Relaxed surfaces of CuCo3Ga4 (Im-3m)

Miller indices refer to the conventional cell with roughly a = 5.8 Å. A slab's termination, or an adsorbate's site, needn't be the most stable one. Unless it was free, the lattice is the bulk crystal's, which may come from another functional.

A (110) slab (6 Co, 2 Cu and 8 Ga atoms, net moment 0.9 μB), relaxed in RPBE with the first 8 atoms held:
16
Lattice="5.1002 0 0 -1.7001 4.8085 0 0 0 20.3865" pbc="T T F"
Co 0 0 9.152
Ga 2.55 0 9.152
Ga -0.85 2.404 9.152
Cu 1.7 2.404 9.152
Ga 0.85 1.202 11.234
Co 3.4 1.202 11.234
Co 0 3.606 11.234
Ga 2.55 3.606 11.234
Ga 0.838 1.185 6.84
Ga 2.562 3.624 6.84
Co 3.406 1.198 7.206
Co -0.006 3.611 7.206
Co 1.7 2.404 13.181
Cu 0 0 13.437
Ga 2.55 0 13.456
Ga -0.85 2.404 13.456

A (110) slab (6 Co, 2 Cu and 8 Ga atoms, net moment 0.9 μB), relaxed in RPBE with the first 8 atoms held:
16
Lattice="5.1002 0 0 -1.7001 4.8085 0 0 0 20.3865" pbc="T T F"
Ga 0.838 1.185 5.59
Ga 2.562 3.624 5.59
Co 3.406 1.198 5.956
Co -0.006 3.611 5.956
Co 0 0 7.902
Ga 2.55 0 7.902
Ga -0.85 2.404 7.902
Cu 1.7 2.404 7.902
Co 3.37 1.223 9.9
Co 0.03 3.585 9.9
Ga 0.813 1.15 10.025
Ga 2.587 3.658 10.025
Co 1.7 2.404 11.901
Ga 2.55 0 12.166
Ga -0.85 2.404 12.166
Cu 0 0 12.29

A (110) slab (6 Co, 2 Cu and 8 Ga atoms, net moment 0.8 μB), relaxed in RPBE with the first 8 atoms held:
16
Lattice="5.1002 0 0 -1.7001 4.8085 0 0 0 20.3865" pbc="T T F"
Cu 0 0 5.699
Ga 2.55 0 5.68
Ga -0.85 2.404 5.68
Co 1.7 2.404 5.955
Ga 0.85 1.202 7.902
Co 3.4 1.202 7.902
Co 0 3.606 7.902
Ga 2.55 3.606 7.902
Co 0 0 9.861
Ga 2.55 0 9.962
Ga -0.85 2.404 9.962
Cu 1.7 2.404 10.107
Co 3.399 1.203 11.913
Co 0.001 3.606 11.913
Ga 0.822 1.163 12.298
Ga 2.578 3.645 12.298

A (110) slab with H added as an adsorbate (6 Co, 2 Cu, 8 Ga and 1 H atoms, net moment 0.3 μB), relaxed in RPBE with the first 8 atoms held:
17
Lattice="5.1002 0 0 -1.7001 4.8085 0 0 0 20.3865" pbc="T T F"
Cu 0 0 5.699
Ga 2.55 0 5.68
Ga -0.85 2.404 5.68
Co 1.7 2.404 5.955
Ga 0.85 1.202 7.902
Co 3.4 1.202 7.902
Co 0 3.606 7.902
Ga 2.55 3.606 7.902
Ga 2.551 0.001 9.919
Co -1.699 4.806 9.882
Ga -0.847 2.402 9.981
Cu 1.703 2.406 10.118
Co 3.347 1.087 11.945
Co 0.057 3.723 11.945
Ga 0.732 1.246 12.271
Ga 2.675 3.561 12.269
H 0.868 4.795 12.98

A (110) slab with H added as an adsorbate (6 Co, 2 Cu, 8 Ga and 1 H atoms, net moment 0.4 μB), relaxed in RPBE with the first 8 atoms held:
17
Lattice="5.1002 0 0 -1.7001 4.8085 0 0 0 20.3865" pbc="T T F"
Cu 0 0 5.699
Ga 2.55 0 5.68
Ga -0.85 2.404 5.68
Co 1.7 2.404 5.955
Ga 0.85 1.202 7.902
Co 3.4 1.202 7.902
Co 0 3.606 7.902
Ga 2.55 3.606 7.902
Co 5.086 0.007 9.872
Ga 2.55 0.002 9.96
Ga -0.848 2.402 9.957
Cu 1.709 2.402 10.108
Co 0.016 3.594 11.887
Co 3.443 1.186 11.988
Ga 0.853 1.154 12.272
Ga 2.587 3.622 12.277
H 3.059 1.518 13.413
